Relaxed structures: I4/mmm Ca4P2O(001) on P42/mnm SnO2(100)

3 cells of Ca4P2O(001) on 4 of SnO2(100), with [1-10] along [001]; the film is strained by +1.1% and −0.1% in the plane and −0.1% along its normal. The learned potential PET-MAD placed the film on the substrate, for up to three pairs of terminations. DFT then relaxed up to 6 Å on each side of the interface, with the rest of the substrate held and the rest of the film rigid, and the same atoms of each slab alone.

The strained slab of I4/mmm Ca4P2O(001) alone (36 Ca, 9 O and 18 P atoms), relaxed in r2SCAN+rVV10:
63
Lattice="-6.4097 0 0 -3.2048 -9.5039 0 0 0 33.6" pbc="T T F"
Ca -5.091 -9.343 6.789
Ca -8.296 -6.175 6.789
Ca -5.091 -3.007 6.789
P -8.3 -9.354 7.235
P -5.095 -6.186 7.235
P -1.89 -3.018 7.235
O -5.093 -9.35 9.248
O -8.297 -6.182 9.248
O -5.093 -3.014 9.248
Ca -6.696 -7.767 9.289
Ca -3.489 -7.767 9.288
Ca -6.694 -4.599 9.288
Ca -3.491 -4.599 9.289
Ca -6.696 -1.431 9.289
Ca -3.489 -1.431 9.288
P -8.298 -9.349 11.337
P -5.093 -6.181 11.337
P -1.888 -3.013 11.337
Ca -5.094 -9.349 11.898
Ca -8.299 -6.181 11.898
Ca -5.094 -3.013 11.898
Ca -8.299 -9.348 14.201
Ca -5.094 -6.181 14.201
Ca -1.889 -3.013 14.201
P -5.096 -9.349 14.763
P -8.3 -6.181 14.763
P -5.096 -3.013 14.763
O -8.299 -9.348 16.798
Ca -6.696 -7.764 16.799
Ca -3.492 -7.764 16.799
O -5.094 -6.18 16.798
Ca -6.696 -4.596 16.799
Ca -3.491 -4.596 16.799
O -1.889 -3.012 16.798
Ca -6.696 -1.429 16.799
Ca -3.492 -1.429 16.799
P -5.093 -9.349 18.835
P -8.298 -6.181 18.835
P -5.093 -3.013 18.835
Ca -8.299 -9.349 19.397
Ca -5.094 -6.181 19.397
Ca -1.889 -3.013 19.397
Ca -5.094 -9.348 21.699
Ca -8.299 -6.181 21.699
Ca -5.094 -3.013 21.699
P -8.3 -9.349 22.261
P -5.096 -6.181 22.261
P -1.891 -3.013 22.261
Ca -6.699 -7.768 24.31
Ca -3.492 -7.769 24.311
Ca -6.697 -4.601 24.311
Ca -3.494 -4.6 24.31
Ca -6.699 -1.432 24.31
Ca -3.492 -1.433 24.311
O -5.094 -9.35 24.352
O -8.299 -6.182 24.352
O -5.094 -3.014 24.352
P -8.302 -9.355 26.365
P -5.097 -6.187 26.365
P -1.892 -3.019 26.365
Ca -5.092 -9.341 26.811
Ca -8.297 -6.173 26.811
Ca -5.092 -3.005 26.811
